Relaxed crystal structures

Sr2NbMoO6 (P4/mmm), relaxed in r2SCAN:
{"group": "P4/mmm", "cell": {"a": 4.021, "c": 8.034}, "sites": [["Sr", "2h", 0.5, 0.5, 0.2628], ["Nb", "1a", 0, 0, 0], ["Mo", "1b", 0, 0, 0.5], ["O", "2f", 0, 0.5, 0], ["O", "2e", 0, 0.5, 0.5], ["O", "2g", 0, 0, 0.2445]]}
